Relaxed structures: Pnnm CuSe2(101) on I4/mmm NbPd3(001)

2 cells of CuSe2(101) on 5 of NbPd3(001), with [11-1] along [120]; the film is strained by −0.6% and −1.4% in the plane and +1.6% along its normal. The learned potential PET-MAD placed the film on the substrate, for up to three pairs of terminations. DFT then relaxed up to 6 Å on each side of the interface, with the rest of the substrate held and the rest of the film rigid, and the same atoms of each slab alone.

The interface (16 Cu, 15 Nb, 45 Pd and 32 Se atoms), relaxed in r2SCAN+rVV10:
108
Lattice="3.8963 7.7926 0 -7.7926 3.8963 0 0 0 35.84" pbc="T T F"
Pd -3.895 1.951 6.659
Pd 0.002 1.951 6.659
Pd -5.843 3.899 6.659
Pd -1.946 3.899 6.659
Pd 1.95 3.899 6.659
Pd -3.895 5.847 6.659
Pd 0.002 5.847 6.659
Pd -1.946 7.795 6.659
Pd 1.95 7.795 6.659
Pd -3.895 9.743 6.659
Pd -1.95 1.95 8.527
Nb -7.79 3.9 8.507
Nb -3.893 3.9 8.507
Nb 0.003 3.9 8.507
Pd -5.846 5.847 8.527
Pd -1.95 5.847 8.527
Pd 1.947 5.847 8.527
Nb -3.893 7.796 8.507
Nb 0.003 7.796 8.507
Pd -1.95 9.743 8.527
Pd -3.894 1.948 10.535
Pd 0.002 1.948 10.535
Pd -5.843 3.897 10.534
Pd -1.947 3.897 10.534
Pd -3.894 5.845 10.535
Pd 0.002 5.845 10.535
Pd -5.843 7.793 10.534
Pd -1.947 7.793 10.534
Pd 1.95 7.793 10.534
Pd -3.894 9.741 10.535
Nb -1.945 1.934 12.497
Pd -7.785 3.892 12.518
Pd -3.897 3.89 12.502
Pd 0.004 3.896 12.527
Nb -5.834 5.84 12.493
Nb -1.956 5.854 12.508
Nb 1.948 5.853 12.525
Pd -3.88 7.805 12.504
Pd -0.01 7.794 12.514
Nb -1.944 9.734 12.524
Pd 0.028 1.92 14.519
Pd -5.804 3.91 14.512
Pd -1.972 3.887 14.484
Pd -3.883 5.87 14.502
Pd -0.035 5.876 14.492
Pd -5.796 7.765 14.482
Pd -1.962 7.799 14.543
Pd 1.937 7.822 14.517
Pd -3.879 9.746 14.501
Pd -0.009 9.715 14.511
Nb 0.011 3.881 16.291
Nb -3.854 3.915 16.362
Pd 1.912 5.867 16.437
Nb -7.747 3.928 16.48
Nb -3.946 7.776 16.58
Nb -0.051 7.829 16.597
Pd -2.1 9.787 16.648
Pd -1.943 1.916 16.656
Pd -1.841 5.841 16.726
Pd -5.95 5.809 16.788
Se -4.127 2.243 18.23
Se 1.691 4.175 18.169
Se -3.867 5.683 18.198
Se 2.073 7.587 18.169
Se -1.363 3.607 18.346
Se -3.216 8.89 18.742
Se -0.751 6.702 18.821
Se -6.874 4.776 18.909
Cu -2.018 10.669 19.781
Cu -0.378 2.334 20.201
Cu 1.073 5.832 20.151
Cu -2.613 6.897 20.216
Se 0.27 4.115 21.74
Se -2.095 1.798 21.772
Se -4.156 7.561 21.837
Se -1.902 5.228 22.042
Se 0.752 7.405 21.99
Se -1.608 10.005 21.951
Cu 2.247 5.578 22.547
Cu 0.21 1.626 22.613
Cu -3.635 3.63 22.555
Cu -1.715 7.634 22.568
Se -5.146 5.554 22.692
Se -3.583 10.913 22.954
Se -3.469 2.925 24.945
Se 2.375 4.873 24.945
Se -0.035 2.359 24.952
Se -1.983 8.203 24.952
Cu -1.472 4.317 25.573
Cu -5.396 6.34 25.564
Cu 0.449 8.288 25.564
Cu -3.42 10.161 25.573
Se -5.35 3.849 25.995
Se 0.495 5.797 25.995
Se -2.937 6.333 25.994
Se 2.908 8.281 25.994
Se -1.379 3.606 28.135
Se -5.745 6.966 28.134
Se 0.099 8.914 28.134
Se -3.327 9.451 28.135
Cu -1.273 1.046 28.377
Cu -5.249 3.226 28.379
Cu 0.596 5.174 28.379
Cu -3.221 6.891 28.377
Se -3.294 4.527 29.168
Se -6.725 5.078 29.166
Se 2.55 6.475 29.168
Se -0.88 7.026 29.166

The strained slab of Pnnm CuSe2(101) alone (16 Cu and 32 Se atoms), relaxed in r2SCAN+rVV10:
48
Lattice="3.8963 7.7926 0 -7.7926 3.8963 0 0 0 24" pbc="T T F"
Se -1.762 3.568 6.924
Se -6.137 6.953 6.924
Se -0.293 8.902 6.924
Se -3.71 9.412 6.924
Cu -1.859 1.205 7.659
Cu -5.684 2.941 7.66
Cu 0.16 4.889 7.66
Cu -3.807 7.049 7.659
Se -3.689 4.505 7.91
Se -7.117 5.046 7.908
Se 2.155 6.453 7.91
Se -1.272 6.995 7.908
Se -2.145 1.761 10.05
Se 0.264 4.272 10.051
Se -4.093 7.606 10.05
Se -1.684 10.116 10.051
Cu 0.315 1.748 10.423
Cu -3.619 3.811 10.423
Cu 2.226 5.76 10.423
Cu -1.633 7.592 10.423
Se -1.628 5.164 11.085
Se -5.074 5.756 11.082
Se 0.77 7.705 11.082
Se -3.576 11.008 11.085
Se -0.121 2.434 12.963
Se -3.555 3 12.956
Se 2.289 4.948 12.956
Se -2.069 8.279 12.963
Cu -1.557 4.392 13.584
Cu -5.481 6.415 13.575
Cu 0.363 8.364 13.575
Cu -3.506 10.237 13.584
Se -1.074 0.564 14.005
Se -5.436 3.924 14.006
Se 0.409 5.872 14.006
Se -3.023 6.409 14.005
Se -1.464 3.682 16.146
Se -5.831 7.041 16.145
Se 0.014 8.989 16.145
Se -3.413 9.526 16.146
Cu -1.359 1.122 16.388
Cu -5.335 3.302 16.39
Cu 0.51 5.25 16.39
Cu -3.307 6.966 16.388
Se -3.38 4.603 17.179
Se -6.81 5.153 17.177
Se 2.464 6.551 17.179
Se -0.966 7.101 17.177
